Relaxed point defects in NSrF2RbCa (P3m1)

Each is one defect in a periodic cell, named by the atoms that it adds and removes. Nearby atoms may have rearranged, and its site needn't be the most stable one. Unless it was free, the lattice is the bulk crystal's, which may come from another functional.

One interstitial Rb atom (Ca9F18N9Rb10Sr9, charge +1), loosely relaxed in r2SCAN:
55
Lattice="-11.0607 0 0 -5.5303 -9.5788 0 -5.5303 3.1929 9.4146" pbc="T T T"
N -14.746 -6.389 0.134
N -11.059 -6.385 0.131
N -7.375 0 0.135
N -7.38 -6.333 0.157
N -9.166 -3.234 0.159
N -5.585 -3.227 0.158
Sr -1.847 -1.073 1.298
Sr -9.234 -7.476 1.493
Sr -5.52 -7.469 1.488
Sr -11.086 -4.257 1.496
Sr -3.669 -4.257 1.493
Sr -9.229 -1.053 1.487
Sr -5.518 -1.051 1.491
Sr -7.369 -4.261 1.555
Sr -12.901 -7.452 1.674
F -7.37 -8.492 3.093
F -9.131 -5.273 3.1
F -5.617 -5.28 3.104
F -12.907 -5.071 3.078
F -7.379 -2.229 3.098
F -3.727 -2.153 3.105
F -11.034 -2.141 3.1
F -9.435 0.936 3.071
F -5.316 0.933 3.077
F -12.903 -7.452 4.466
Rb -15.028 -6.223 4.872
Rb -10.778 -6.218 4.874
Rb -12.906 -3.091 4.904
Rb -7.376 -0.326 4.861
Rb -14.66 -0.053 4.904
Rb -11.144 -0.05 4.909
Rb -18.436 -6.436 4.982
Rb -16.565 -3.179 4.987
Rb -9.253 -3.176 4.985
F -18.441 -4.272 6.714
F -14.636 -4.159 6.727
F -11.177 -4.149 6.733
F -16.453 -1.016 6.728
F -9.356 -1.019 6.734
F -14.717 1.97 6.733
F -11.093 1.977 6.736
F -12.903 -1.064 6.817
Rb -7.374 2.117 7.105
Ca -20.236 -5.3 8.336
Ca -16.637 -5.298 8.337
Ca -12.908 -4.942 8.319
Ca -18.436 -2.184 8.337
Ca -14.728 -2.123 8.326
Ca -11.085 -2.123 8.334
Ca -16.254 0.865 8.328
Ca -9.556 0.867 8.33
Ca -12.908 1.033 8.332
N -14.718 -6.404 9.298
N -11.095 -6.406 9.298
N -7.374 0.027 9.301

One interstitial Sr atom (Ca9F18N9Rb9Sr10, charge +2), loosely relaxed in r2SCAN:
55
Lattice="-11.0607 0 0 -5.5303 -9.5788 0 -5.5303 3.1929 9.4146" pbc="T T T"
N -14.751 -6.384 0.047
N -11.059 -6.388 0.042
N -7.374 -0.001 0.048
N -7.374 -6.32 0.093
N -9.159 -3.227 0.094
N -5.591 -3.231 0.094
Sr -9.24 -7.452 1.448
Sr -5.51 -7.456 1.444
Sr -11.073 -4.278 1.446
Sr -3.674 -4.272 1.446
Sr -9.21 -1.046 1.445
Sr -5.536 -1.05 1.441
Sr -12.906 -7.449 1.478
Sr -7.375 -4.259 1.515
Sr -12.909 -1.069 1.613
F -7.376 -8.529 3.066
F -12.903 -5.27 3.08
F -9.165 -5.29 3.055
F -5.584 -5.296 3.053
F -7.378 -2.189 3.053
F -11.074 -2.126 3.066
F -3.677 -2.122 3.071
F -9.268 1.034 3.079
F -5.489 1.037 3.076
Rb -14.914 -6.294 4.81
Rb -10.896 -6.293 4.811
Rb -7.376 -0.19 4.812
Rb -18.435 -6.4 4.912
Rb -16.583 -3.19 4.913
Rb -12.904 -3.164 4.86
Rb -9.228 -3.187 4.913
Rb -14.722 -0.015 4.859
Rb -11.09 -0.02 4.862
F -12.906 -7.451 5.883
F -18.437 -4.263 6.684
F -14.674 -4.129 6.704
F -11.134 -4.123 6.706
F -16.44 -1.069 6.704
F -12.908 -1.069 6.716
F -9.368 -1.071 6.709
F -14.664 1.994 6.708
F -11.146 1.994 6.707
Ca -12.905 -4.781 8.144
Ca -16.12 0.792 8.144
Ca -9.69 0.793 8.148
Ca -16.626 -5.306 8.248
Sr -7.377 2.126 8.193
Ca -20.247 -5.304 8.253
Ca -18.436 -2.17 8.25
Ca -14.738 -2.124 8.274
Ca -11.072 -2.127 8.274
Ca -12.905 1.053 8.274
N -14.724 -6.398 9.362
N -7.374 0.025 9.363
N -5.556 3.174 9.361

One interstitial Ca atom (Ca10F18N9Rb9Sr9, charge +2), loosely relaxed in r2SCAN:
55
Lattice="-11.0607 0 0 -5.5303 -9.5788 0 -5.5303 3.1929 9.4146" pbc="T T T"
N -14.75 -6.385 0.028
N -11.058 -6.388 0.024
N -7.378 0.003 0.027
N -7.376 -6.33 0.071
N -9.171 -3.225 0.069
N -5.58 -3.228 0.07
Sr -9.238 -7.447 1.431
Sr -5.514 -7.449 1.428
Sr -11.068 -4.28 1.429
Sr -3.678 -4.276 1.431
Sr -9.203 -1.055 1.429
Sr -5.545 -1.055 1.422
Sr -12.903 -7.447 1.454
Sr -7.376 -4.258 1.497
Sr -12.907 -1.068 1.647
F -7.377 -8.529 3.064
F -12.903 -5.277 3.078
F -9.196 -5.309 3.063
F -5.556 -5.312 3.062
F -7.373 -2.158 3.064
F -11.073 -2.128 3.065
F -3.678 -2.122 3.066
F -9.262 1.037 3.072
F -5.494 1.04 3.072
Rb -14.855 -6.331 4.839
Rb -10.956 -6.33 4.84
Rb -7.377 -0.124 4.839
Rb -18.437 -6.398 4.901
Rb -16.582 -3.192 4.905
Rb -12.905 -3.17 4.866
Rb -9.225 -3.189 4.903
Rb -14.727 -0.013 4.865
Rb -11.084 -0.017 4.867
F -12.907 -7.454 6.178
F -18.435 -4.263 6.677
F -14.681 -4.153 6.695
F -11.126 -4.144 6.694
F -16.461 -1.065 6.693
F -12.908 -1.068 6.699
F -9.348 -1.069 6.699
F -14.678 2.01 6.698
F -11.135 2.011 6.698
Ca -12.904 -4.843 8.136
Ca -16.175 0.822 8.134
Ca -9.635 0.824 8.138
Ca -20.258 -5.306 8.228
Ca -16.617 -5.309 8.228
Ca -18.435 -2.162 8.23
Ca -14.735 -2.125 8.249
Ca -11.075 -2.128 8.251
Ca -12.904 1.049 8.255
Ca -7.374 2.126 8.36
N -7.375 0.062 9.343
N -9.16 3.16 9.342
N -5.587 3.155 9.342

F in place of one N atom (Ca9F19N8Rb9Sr9, charge +2), relaxed in r2SCAN:
54
Lattice="-11.0607 0 0 -5.5303 -9.5788 0 -5.5303 3.1929 9.4146" pbc="T T T"
N -12.959 -9.569 0.002
N -9.163 -9.568 0.004
F -5.531 -9.575 0.003
N -14.767 -6.435 0.002
N -7.359 -6.437 0.004
N -12.871 -3.151 0.001
N -9.254 -3.152 0.004
N -5.529 -3.194 0.009
Sr -12.897 -7.444 1.426
Sr -9.231 -7.445 1.427
Sr -5.531 -7.368 1.43
Sr -11.064 -4.269 1.425
Sr -7.375 -4.257 1.389
Sr -3.682 -4.259 1.39
Sr -9.146 -1.105 1.431
Sr -5.53 -1.062 1.386
Sr -1.914 -1.105 1.431
F -7.309 -8.547 3.018
F -5.537 -5.375 3.045
F -7.419 -2.102 3.045
F -3.641 -2.1 3.044
F -11.06 -2.049 3.019
F -9.292 1.022 3.02
F -11.067 -8.536 3.068
F -12.923 -5.312 3.07
F -9.199 -5.306 3.066
Rb -18.453 -6.421 4.879
Rb -14.736 -6.421 4.876
Rb -11.058 -6.385 4.853
Rb -16.593 -3.194 4.866
Rb -12.869 -3.187 4.877
Rb -9.254 -3.184 4.877
Rb -14.725 0.027 4.874
Rb -11.065 0 4.914
Rb -7.4 0.03 4.879
F -11.059 -4.354 6.722
F -18.479 -4.283 6.663
F -14.71 -4.281 6.663
F -12.921 -1.076 6.675
F -9.207 -1.071 6.677
F -16.589 -1.021 6.66
F -11.06 2.145 6.675
F -14.836 2.163 6.724
F -7.286 2.183 6.72
Ca -20.126 -5.23 8.131
Ca -13.063 -5.232 8.13
Ca -16.589 0.878 8.127
Ca -16.592 -5.324 8.217
Ca -18.435 -2.129 8.217
Ca -14.748 -2.131 8.215
Ca -11.065 -2.129 8.197
Ca -12.904 1.06 8.198
Ca -9.22 1.063 8.195
N -16.592 -3.193 9.398

F in place of one Rb atom (Ca9F19N9Rb8Sr9, charge -2), loosely relaxed in r2SCAN:
54
Lattice="-11.0607 0 0 -5.5303 -9.5788 0 -5.5303 3.1929 9.4146" pbc="T T T"
N -12.89 -3.164 0.074
N -9.238 -3.163 0.072
Sr -12.92 -7.437 1.328
Sr -9.204 -7.435 1.32
Sr -5.531 -7.425 1.343
Sr -5.528 -1.054 1.329
Sr -3.69 -4.251 1.39
Sr -11.065 -4.243 1.43
Sr -7.372 -4.245 1.384
Sr -9.239 -1.04 1.411
Sr -1.817 -1.038 1.413
F -14.702 -8.42 2.923
F -7.421 -8.416 2.917
F -11.058 -2.209 2.91
F -11.046 -8.471 2.99
F -12.961 -5.324 3.105
F -9.18 -5.312 3.098
F -5.528 -5.278 3.085
F -7.308 -2.108 3.055
F -3.745 -2.105 3.056
Rb -14.683 0.089 4.742
Rb -7.405 0.09 4.723
Rb -18.386 -6.484 4.842
Rb -11.065 -6.376 4.8
Rb -14.818 -6.509 4.866
Rb -16.582 -3.145 4.921
Rb -12.858 -2.997 4.928
Rb -9.24 -3.002 4.925
F -11.038 -1.5 5.948
F -11.056 -4.464 6.638
F -18.421 -4.344 6.574
F -14.739 -4.345 6.561
F -16.565 -0.935 6.586
F -14.781 2.164 6.616
F -7.334 2.153 6.616
F -11.098 2.256 6.724
F -13.459 -0.882 6.788
F -8.613 -0.861 6.773
Ca -12.885 -5.323 8.15
Ca -11.069 -2.061 8.116
Ca -16.598 -5.351 8.157
Ca -20.307 -5.32 8.152
Ca -18.41 -2.064 8.216
Ca -14.78 -2.053 8.212
Ca -12.916 1.043 8.162
Ca -9.188 1.029 8.163
Ca -16.59 1.069 8.213
N -18.451 -6.374 9.387
N -14.728 -6.379 9.379
N -11.06 -6.37 9.399
N -16.594 -3.188 9.374
N -12.911 -3.165 9.356
N -9.211 -3.165 9.355
N -11.057 0.014 9.407

F in place of one Sr atom (Ca9F19N9Rb9Sr8, charge -3), loosely relaxed in r2SCAN:
54
Lattice="-11.0607 0 0 -5.5303 -9.5788 0 -5.5303 3.1929 9.4146" pbc="T T T"
N -11.056 -6.407 0.005
N -9.203 -3.187 0.003
N -1.847 -3.192 0.003
Sr -3.725 -4.339 1.349
Sr -1.797 -0.99 1.349
Sr -12.99 -7.449 1.353
Sr -9.116 -7.444 1.356
Sr -11.051 -4.266 1.365
Sr -7.327 -4.346 1.351
Sr -5.524 -1.07 1.357
Sr -9.257 -0.99 1.352
F -11.065 -8.493 3.056
F -12.835 -5.276 3.071
F -9.274 -5.29 3.076
F -5.524 -4.727 3.08
F -11.069 -2.204 3.065
F -7.397 -2.139 3.058
F -3.658 -2.142 3.056
F -8.712 0.772 3.086
F -2.355 0.763 3.082
F -16.61 -7.442 3.369
Rb -18.421 -6.385 4.741
Rb -14.768 -6.391 4.705
Rb -11.066 0.017 4.713
Rb -11.064 -6.419 4.883
Rb -12.929 -3.179 4.894
Rb -9.197 -3.174 4.877
Rb -16.588 -3.026 4.919
Rb -14.895 -0.083 4.921
Rb -7.237 -0.082 4.932
F -14.854 -4.262 6.529
F -18.339 -4.229 6.533
F -12.965 -0.975 6.532
F -9.172 -0.986 6.532
F -14.709 2.036 6.531
F -7.434 2.049 6.525
F -11.052 -4.264 6.604
F -11.054 2.124 6.667
F -16.588 -1.069 6.77
Ca -16.584 -5.327 8.166
Ca -18.394 -2.117 8.181
Ca -14.782 -2.11 8.185
Ca -16.586 1.021 8.18
Ca -12.901 1.06 8.17
Ca -9.211 1.062 8.173
Ca -20.368 -5.273 8.286
Ca -12.806 -5.28 8.278
Ca -11.053 -2.24 8.28
N -13.027 -3.125 9.2
N -9.085 -3.123 9.212
N -5.526 3.041 9.213
N -18.426 -6.386 9.375
N -14.749 -6.382 9.375
N -11.059 -0.001 9.372

F in place of one Sr atom (Ca9F19N9Rb9Sr8, charge -2, atomic moments summing to 0.7 μB), loosely relaxed in r2SCAN:
54
Lattice="-11.0607 0 0 -5.5303 -9.5788 0 -5.5303 3.1929 9.4146" pbc="T T T"
N -11.097 -6.401 0.011
Sr -12.947 -7.505 1.404
Sr -9.106 -7.458 1.375
Sr -11.056 -4.265 1.389
Sr -7.313 -4.33 1.36
Sr -3.752 -4.272 1.382
Sr -5.523 -1.063 1.381
Sr -9.243 -0.997 1.362
Sr -1.798 -0.983 1.357
F -12.866 -5.304 3.045
F -11.074 -2.174 3.04
F -11.068 -8.504 3.062
F -9.267 -5.32 3.051
F -5.522 -4.72 3.102
F -7.353 -2.131 3.057
F -3.688 -2.146 3.054
F -2.36 0.749 3.109
F -8.698 0.752 3.11
F -16.589 -7.439 3.233
Rb -18.364 -6.407 4.693
Rb -14.806 -6.413 4.694
Rb -11.054 0.08 4.676
Rb -9.191 -3.186 4.824
Rb -11.073 -6.422 4.869
Rb -12.933 -3.196 4.861
Rb -16.598 -3.05 4.962
Rb -14.873 -0.088 4.965
Rb -7.269 -0.096 4.974
F -14.829 -4.262 6.557
F -11.033 -4.256 6.58
F -18.398 -4.217 6.577
F -9.226 -1.072 6.586
F -12.886 -1.022 6.561
F -14.697 2.085 6.554
F -7.435 2.062 6.555
F -11.054 2.142 6.665
F -16.618 -1.084 6.819
Ca -20.332 -5.362 8.195
Ca -16.572 -5.318 8.178
Ca -18.395 -2.115 8.192
Ca -14.781 -2.109 8.183
Ca -11.12 -2.112 8.16
Ca -16.585 1.022 8.189
Ca -12.907 1.077 8.182
Ca -9.208 1.094 8.175
Ca -12.791 -5.258 8.267
N -13 -3.092 9.197
N -9.138 -3.142 9.219
N -5.498 3.045 9.202
N -18.431 -6.376 9.374
N -14.732 -6.374 9.388
N -14.742 -0.005 9.408
N -11.053 0.016 9.356
N -7.397 -0.036 9.404

F in place of one Ca atom (Ca8F19N9Rb9Sr9, charge -1, atomic moments summing to 1.5 μB), relaxed in r2SCAN:
54
Lattice="-11.0607 0 0 -5.5303 -9.5788 0 -5.5303 3.1929 9.4146" pbc="T T T"
N -12.546 -3.372 0.017
N -5.888 -3.37 0.01
F -3.694 -2.071 0.114
Sr -3.685 -4.148 1.213
Sr -1.877 -1.115 1.244
Sr -5.499 -1.112 1.252
Sr -5.515 -7.452 1.4
Sr -12.92 -7.449 1.396
Sr -9.221 -7.386 1.423
Sr -10.998 -4.317 1.435
Sr -7.437 -4.313 1.433
Sr -9.22 -1.059 1.386
F -9.218 -5.376 3.048
F -3.673 -2.107 3.044
F -12.984 -5.352 3.084
F -16.52 -5.343 3.083
F -11.057 -2.062 3.086
F -7.351 -2.06 3.079
F -12.858 1.038 3.086
F -5.588 1.015 3.082
F -9.218 1.054 3.128
Rb -18.466 -6.353 4.78
Rb -11.032 -6.369 4.77
Rb -9.204 -3.261 4.768
Rb -16.561 -3.185 4.79
Rb -12.907 -3.196 4.787
Rb -14.748 0.003 4.794
Rb -14.752 -6.46 5.025
Rb -11.009 0.028 5.042
Rb -7.433 0.023 5.04
F -16.869 -7.283 6.572
F -12.633 -7.29 6.566
F -11.074 -4.255 6.576
F -18.39 -4.232 6.577
F -14.733 -4.207 6.577
F -9.222 -1.402 6.558
F -16.516 -1.103 6.572
F -12.989 -1.121 6.57
F -14.752 2.12 6.573
Ca -16.665 -5.29 8.136
Ca -12.836 -5.294 8.134
Ca -16.56 1.073 8.143
Ca -12.945 1.08 8.147
Ca -20.282 -5.316 8.189
Ca -18.421 -2.155 8.157
Ca -11.072 -2.158 8.157
Ca -14.744 -2.131 8.172
N -18.45 -6.371 9.38
N -11.045 -6.37 9.379
N -14.749 -6.027 9.413
N -16.586 -3.231 9.396
N -12.908 -3.233 9.395
N -9.219 -3.197 9.383
N -14.748 0 9.394

F in place of one Ca atom (Ca8F19N9Rb9Sr9, charge -3), loosely relaxed in r2SCAN:
54
Lattice="-11.0607 0 0 -5.5303 -9.5788 0 -5.5303 3.1929 9.4146" pbc="T T T"
N -11.066 -6.396 0.014
N -7.361 -6.396 0.005
N -9.215 -3.178 0.007
N -9.214 -9.376 0.136
N -14.746 -6.401 0.088
N -12.724 -3.293 0.124
N -5.698 -3.291 0.143
N -11.045 0.009 0.09
N -7.384 0.011 0.09
Sr -3.676 -4.161 1.285
Sr -5.444 -1.111 1.292
Sr -1.926 -1.119 1.283
Sr -12.902 -7.446 1.447
Sr -9.215 -7.412 1.426
Sr -5.526 -7.445 1.443
Sr -11.03 -4.279 1.421
Sr -7.404 -4.281 1.418
Sr -9.21 -1.064 1.444
F -9.215 -5.317 3.039
F -14.747 -8.515 3.069
F -7.372 -8.498 3.143
F -12.9 -5.323 3.148
F -5.549 -5.343 3.147
F -11.052 -2.138 3.142
F -7.392 -2.13 3.147
F -3.682 -2.133 3.11
F -5.533 1.067 3.148
Rb -10.975 -6.339 4.781
Rb -7.47 -6.339 4.795
Rb -9.218 -3.293 4.792
Rb -16.611 -3.208 4.872
Rb -12.886 -3.205 4.885
Rb -14.747 0.013 4.882
Rb -14.751 -6.356 5.042
Rb -11.102 -0.026 5.012
Rb -7.346 -0.018 5.057
F -9.244 1.057 6.205
F -18.452 -4.269 6.625
F -11.037 -4.277 6.619
F -14.757 2.141 6.621
F -12.394 -7.159 6.689
F -17.111 -7.146 6.7
F -14.752 -4.149 6.651
F -9.207 -1.661 6.703
F -16.492 -1.139 6.652
F -12.989 -1.121 6.654
Ca -16.578 -5.366 8.243
Ca -12.909 -5.369 8.243
Ca -18.459 -2.104 8.245
Ca -14.747 -2.133 8.233
Ca -11.028 -2.092 8.247
Ca -16.624 1.083 8.244
Ca -12.854 1.072 8.249
Ca -20.276 -5.319 8.277

F in place of one Ca atom (Ca8F19N9Rb9Sr9, charge -2, atomic moments summing to 0.7 μB), loosely relaxed in r2SCAN:
54
Lattice="-11.0607 0 0 -5.5303 -9.5788 0 -5.5303 3.1929 9.4146" pbc="T T T"
N -11.074 -6.396 0.014
N -7.327 -6.372 0.006
N -9.18 -3.16 0.001
N -14.758 -6.416 0.09
N -5.662 -3.274 0.092
N -11.067 -0.006 0.07
N -7.398 -0.001 0.086
N -9.245 -9.389 0.151
N -12.754 -3.317 0.15
Sr -1.942 -1.126 1.305
Sr -12.908 -7.459 1.449
Sr -9.207 -7.401 1.414
Sr -11.01 -4.278 1.413
Sr -7.385 -4.266 1.385
Sr -3.641 -4.25 1.374
Sr -5.49 -1.038 1.365
Sr -5.534 -7.482 1.461
Sr -9.241 -1.057 1.457
F -9.149 -5.278 2.975
F -14.749 -8.521 3.078
F -7.379 -8.496 3.137
F -12.908 -5.312 3.125
F -5.529 -5.283 3.109
F -7.347 -2.154 3.11
F -3.721 -2.152 3.11
F -11.062 -2.147 3.129
F -5.531 1.059 3.128
Rb -10.944 -6.318 4.761
Rb -7.446 -6.319 4.767
Rb -9.204 -3.281 4.768
Rb -16.615 -3.21 4.93
Rb -12.892 -3.203 4.894
Rb -14.746 0.014 4.885
Rb -11.066 -0.006 5.042
Rb -14.749 -6.408 5.062
Rb -7.392 0.001 5.073
F -9.242 1.051 6.304
F -11.021 -4.259 6.646
F -14.73 2.155 6.646
F -17.124 -7.138 6.684
F -12.37 -7.146 6.66
F -18.489 -4.284 6.651
F -14.733 -4.175 6.681
F -9.215 -1.681 6.693
F -16.493 -1.101 6.675
F -12.993 -1.116 6.662
Ca -16.589 -5.365 8.24
Ca -12.918 -5.382 8.235
Ca -10.994 -2.203 8.195
Ca -18.474 -2.118 8.239
Ca -14.745 -2.131 8.218
Ca -16.641 1.088 8.228
Ca -12.931 1.158 8.19
Ca -20.289 -5.328 8.256

N in place of one F atom (Ca9F17N10Rb9Sr9, charge -2), loosely relaxed in r2SCAN:
54
Lattice="-11.0607 0 0 -5.5303 -9.5788 0 -5.5303 3.1929 9.4146" pbc="T T T"
N -5.533 -9.556 0.016
N -14.762 -6.399 0.012
N -7.361 -6.399 0.018
N -5.529 -3.214 0.087
N -7.403 0.015 0.08
N -3.657 0.008 0.082
Sr -11.065 -4.253 1.324
Sr -12.888 -7.442 1.374
Sr -9.24 -7.449 1.371
Sr -5.528 -7.447 1.438
Sr -7.386 -4.252 1.37
Sr -3.673 -4.259 1.371
Sr -9.221 -1.08 1.37
Sr -5.533 -1.055 1.426
Sr -1.841 -1.084 1.375
F -12.842 -5.284 3.014
F -9.272 -5.283 3.008
F -11.062 -2.199 3.02
F -14.727 -8.528 3.057
F -7.399 -8.533 3.054
F -5.528 -5.294 3.058
F -7.354 -2.114 3.132
F -3.705 -2.125 3.128
F -5.532 1.051 3.138
Rb -11.055 -6.341 4.814
Rb -12.875 -3.214 4.815
Rb -9.243 -3.21 4.815
Rb -18.474 -6.373 4.913
Rb -14.71 -6.372 4.916
Rb -16.592 -3.277 4.927
Rb -14.681 0.032 4.924
Rb -11.061 -0.041 4.911
Rb -7.441 0.043 4.927
F -18.559 -4.166 6.644
F -14.622 -4.166 6.641
F -11.057 -4.248 6.629
F -12.924 -1.225 6.642
F -9.191 -1.22 6.64
F -16.593 -1.071 6.563
F -14.899 2.175 6.641
F -7.216 2.192 6.64
N -11.064 2.129 6.672
Ca -16.591 -5.49 8.138
Ca -12.763 1.143 8.133
Ca -9.368 1.141 8.126
Ca -20.28 -5.324 8.222
Ca -12.909 -5.327 8.22
Ca -18.46 -2.139 8.182
Ca -14.725 -2.147 8.182
Ca -11.065 -2.128 8.231
Ca -16.592 1.094 8.186
N -16.593 -3.172 9.38
N -14.761 -0.01 9.379
N -7.364 -0.006 9.378

N in place of one F atom (Ca9F17N10Rb9Sr9, charge -1, atomic moments summing to 0.7 μB), relaxed in r2SCAN:
54
Lattice="-11.0607 0 0 -5.5303 -9.5788 0 -5.5303 3.1929 9.4146" pbc="T T T"
N -14.755 -6.395 0.014
N -7.374 -6.398 0.014
N -11.067 0.006 0.015
N -7.389 0.004 0.043
N -3.692 -0.002 0.015
N -5.534 -3.215 0.058
Sr -11.06 -4.258 1.34
Sr -12.896 -7.453 1.379
Sr -9.234 -7.456 1.372
Sr -5.533 -7.452 1.42
Sr -7.388 -4.256 1.384
Sr -3.683 -4.256 1.385
Sr -9.219 -1.082 1.379
Sr -5.538 -1.071 1.411
Sr -1.854 -1.08 1.371
F -12.84 -5.283 3.025
F -9.245 -5.309 3.029
F -11.065 -2.136 3.042
F -14.738 -8.518 3.066
F -7.406 -8.533 3.063
F -5.526 -5.317 3.069
F -7.361 -2.118 3.12
F -3.697 -2.125 3.11
F -5.535 1.053 3.11
Rb -11.041 -6.358 4.828
Rb -12.87 -3.187 4.831
Rb -9.246 -3.202 4.826
Rb -18.451 -6.383 4.901
Rb -14.682 -6.353 4.897
Rb -16.592 -3.255 4.914
Rb -14.721 0.013 4.91
Rb -11.065 0.027 4.914
Rb -7.422 0.026 4.917
F -11.063 -4.26 6.639
F -18.541 -4.19 6.639
F -14.635 -4.164 6.64
F -12.914 -1.16 6.646
F -9.217 -1.182 6.641
F -16.596 -1.075 6.589
F -14.848 2.156 6.645
F -7.227 2.174 6.64
N -11.038 2.138 6.683
Ca -16.608 -5.396 8.159
Ca -20.286 -5.324 8.214
Ca -12.899 -5.324 8.201
Ca -18.461 -2.144 8.179
Ca -14.728 -2.145 8.182
Ca -11.065 -2.138 8.222
Ca -16.593 1.085 8.184
Ca -12.846 1.088 8.168
Ca -9.293 1.075 8.166
N -16.596 -3.19 9.376
N -14.755 -0.007 9.39
N -7.37 -0.011 9.382

N in place of one Rb atom (Ca9F18N10Rb8Sr9, charge -2), loosely relaxed in r2SCAN:
54
Lattice="-11.0607 0 0 -5.5303 -9.5788 0 -5.5303 3.1929 9.4146" pbc="T T T"
N -14.767 -6.394 0.037
N -7.364 -6.38 0.023
N -12.902 -3.215 0.024
N -9.228 -3.214 0.035
N -7.381 -0.006 0.04
N -3.692 -0.017 0.043
N -5.535 -3.204 0.077
Sr -11.069 -4.368 1.323
Sr -12.894 -7.463 1.375
Sr -9.223 -7.453 1.362
Sr -5.543 -7.517 1.468
Sr -7.394 -4.259 1.458
Sr -3.685 -4.271 1.45
Sr -12.835 -1.064 1.496
Sr -9.31 -1.055 1.525
Sr -5.539 -1.08 1.454
F -11.103 -2.565 2.898
F -14.598 -8.289 2.962
F -7.502 -8.159 2.98
F -12.899 -5.346 3.133
F -9.244 -5.295 3.126
F -5.524 -5.242 3.138
F -7.353 -2.164 3.124
F -3.734 -2.169 3.107
F -5.505 1.018 3.134
N -11.132 -0.996 3.598
Rb -14.354 0.001 4.831
Rb -14.828 -6.46 4.906
Rb -11.046 -6.44 4.905
Rb -18.403 -6.34 4.929
Rb -12.821 -3.072 4.903
Rb -9.372 -2.986 4.904
Rb -7.594 0.011 4.852
Rb -16.593 -3.115 4.976
F -16.505 -0.849 6.506
F -14.708 -4.282 6.613
F -18.542 -4.172 6.617
F -11.069 -4.329 6.664
F -14.692 2.114 6.662
F -7.412 2.138 6.656
F -9.112 -1.066 6.843
F -11.105 2.239 6.763
F -12.972 -1.141 6.87
Ca -16.577 -5.382 8.222
Ca -20.303 -5.341 8.23
Ca -12.895 -5.347 8.231
Ca -18.525 -2.159 8.207
Ca -14.697 -2.137 8.198
Ca -11.08 -2.098 8.231
Ca -16.58 1.032 8.214
Ca -9.218 1.024 8.247
Ca -12.916 1.06 8.26
N -16.599 -3.223 9.31
N -11.062 -6.393 9.373

N in place of one Rb atom (Ca9F18N10Rb8Sr9, charge -3, atomic moments summing to 0.6 μB), loosely relaxed in r2SCAN:
54
Lattice="-11.0607 0 0 -5.5303 -9.5788 0 -5.5303 3.1929 9.4146" pbc="T T T"
N -7.394 -6.46 0.011
N -9.208 -3.275 0.032
N -7.373 -0.062 0.032
N -14.781 -6.456 0.072
N -5.544 -3.266 0.126
N -3.69 -0.082 0.061
Sr -12.865 -7.508 1.33
Sr -9.255 -7.501 1.336
Sr -11.06 -4.441 1.267
Sr -7.409 -4.37 1.506
Sr -3.695 -4.355 1.48
Sr -12.828 -1.21 1.475
Sr -5.549 -1.14 1.485
Sr -9.389 -1.106 1.592
Sr -16.632 -7.725 1.671
F -11.166 -2.724 2.813
F -14.392 -8.26 2.97
F -7.641 -7.579 3.076
F -12.916 -5.409 3.135
F -7.375 -2.171 3.136
F -3.715 -2.166 3.097
F -5.491 1.01 3.084
F -9.291 -5.164 3.168
F -5.499 -5.164 3.21
N -11.332 -0.269 3.418
Rb -12.825 -3.073 4.846
Rb -9.524 -2.773 4.839
Rb -14.027 0.115 4.755
Rb -14.883 -6.552 4.908
Rb -11.001 -6.463 4.889
Rb -7.519 0.014 4.886
Rb -16.551 -3.017 5.008
Rb -18.382 -6.122 5.113
F -16.356 -0.72 6.416
F -7.611 -3.907 6.507
F -14.677 -4.319 6.566
F -7.403 2.148 6.642
F -11.066 -4.306 6.662
F -14.656 2.145 6.691
F -11.105 2.181 6.817
F -12.924 -1.216 6.873
F -9.125 -1.047 6.855
Ca -16.542 -5.478 8.241
Ca -12.879 -5.413 8.238
Ca -18.581 -2.226 8.194
Ca -14.663 -2.197 8.165
Ca -16.548 0.967 8.186
Ca -20.347 -5.396 8.278
Ca -11.109 -2.225 8.299
Ca -9.249 0.936 8.254
Ca -12.919 0.989 8.288
N -16.589 -3.295 9.214
N -5.536 3.107 9.333
N -18.443 -0.115 9.382

N in place of one Sr atom (Ca9F18N10Rb9Sr8, charge +1), loosely relaxed in r2SCAN:
54
Lattice="-11.0607 0 0 -5.5303 -9.5788 0 -5.5303 3.1929 9.4146" pbc="T T T"
N -12.991 -9.561 0.004
N -10.893 -6.377 0.025
N -5.56 -3.279 0.002
N -9.224 -3.185 0.035
N -12.822 -3.061 0.031
N -6.588 -8.099 0.567
Sr -12.94 -7.424 1.425
Sr -7.293 -4.303 1.43
Sr -3.691 -4.305 1.431
Sr -5.547 -1.072 1.373
Sr -9.219 -0.964 1.436
Sr -9.109 -7.558 1.454
Sr -11.046 -4.245 1.472
Sr -1.893 -0.924 1.456
F -7.358 -2.121 2.933
F -11.01 -8.514 3.029
F -9.152 -5.309 3.029
F -11.026 -2.071 3.031
F -3.67 -2.079 3.035
F -12.916 -5.326 3.084
F -5.602 -5.005 3.166
F -8.983 0.847 3.168
F -2.108 0.91 3.336
Rb -14.909 -6.48 4.648
Rb -11.007 -6.338 4.841
Rb -12.844 -3.169 4.841
Rb -9.073 -3.106 4.796
Rb -18.446 -6.413 4.861
Rb -16.551 -3.08 4.938
Rb -11.092 -0.006 4.879
Rb -7.258 -0.019 4.928
Rb -14.86 -0.049 4.978
F -10.809 -4.102 6.518
F -18.371 -4.268 6.647
F -14.703 -4.313 6.558
F -7.377 2.184 6.57
F -13.041 -1.164 6.719
F -9.169 -1.005 6.66
F -14.888 2.088 6.727
F -11.119 2.096 6.662
F -16.542 -1.019 6.847
Ca -13.247 -5.521 7.889
Ca -16.685 -5.311 8.212
Ca -20.256 -5.088 8.207
Ca -10.852 -2.251 8.22
Ca -18.325 -2.055 8.225
Ca -14.822 -2.029 8.202
Ca -16.569 0.997 8.217
Ca -9.256 0.982 8.222
Ca -12.922 1.059 8.216
N -14.804 -6.41 9.326
N -20.041 -3.058 9.296
N -11.315 -5.794 9.378
N -12.482 -3.752 9.402
